Relaxed structures: NiAl3 with Ga on 7 of 24 Al sites

The cell and atoms relaxed within their starting symmetry. The learned potential PET-MAD chose the sites of any additives.

The crystal (Al17Ga7Ni8), relaxed in r2SCAN:
{"group": "Cm", "cell": {"a": 9.634, "b": 14.7, "c": 8.103, "beta": 126.38}, "sites": [["Al", "2a", 0.085, 0.5, 0.999], ["Al", "4b", 0.0321, 0.4022, 0.6653], ["Al", "4b", 0.0328, 0.0981, 0.6642], ["Al", "4b", 0.2166, 0.3484, 0.3345], ["Al", "4b", 0.2176, 0.1523, 0.3352], ["Al", "4b", 0.3677, 0.1525, 0.8347], ["Al", "4b", 0.3685, 0.3482, 0.8358], ["Al", "4b", 0.382, 0.0974, 0.1627], ["Al", "4b", 0.3829, 0.402, 0.1653], ["Ga", "2a", 0.0823, 0, 0.9884], ["Ga", "2a", 0.1563, 0.5, 0.4905], ["Ga", "2a", 0.1583, 0, 0.491], ["Ga", "4b", 0.0936, 0.2504, 0.5101], ["Ga", "4b", 0.1663, 0.2505, 0.0088], ["Ni", "2a", 0.281, 0.5, 0.8648], ["Ni", "2a", 0.2837, 0, 0.8628], ["Ni", "2a", 0.3306, 0, 0.3624], ["Ni", "2a", 0.3319, 0.5, 0.3649], ["Ni", "4b", 0.4184, 0.2504, 0.6351], ["Ni", "4b", 0.4669, 0.2502, 0.1364]]}
